Relaxed crystal structures

GaZr4N3 (P63/mmc), relaxed in PBEsol:
{"group": "P6_3/mmc", "cell": {"a": 3.222, "c": 24.49}, "sites": [["Ga", "2c", "1/3", "2/3", 0.25], ["Zr", "4e", 0, 0, 0.1586], ["Zr", "4f", "1/3", "2/3", 0.0551], ["N", "2a", 0, 0, 0], ["N", "4f", "1/3", "2/3", 0.6075]]}

ZrTaN (P3m1), relaxed in r2SCAN:
{"group": "P3m1", "cell": {"a": 3.166, "c": 5.064}, "sites": [["N", "1a", 0, 0, 0], ["Zr", "1b", "1/3", "2/3", 0.2657], ["Ta", "1c", "2/3", "1/3", 0.7615]]}

MgZr4N5 (I4/m), relaxed in LDA:
{"group": "I4/m", "cell": {"a": 7.105, "c": 4.478}, "sites": [["Mg", "2a", 0, 0, 0], ["Zr", "8h", 0.2016, 0.3964, 0], ["N", "2b", 0, 0, 0.5], ["N", "8h", 0.0964, 0.7027, 0]]}
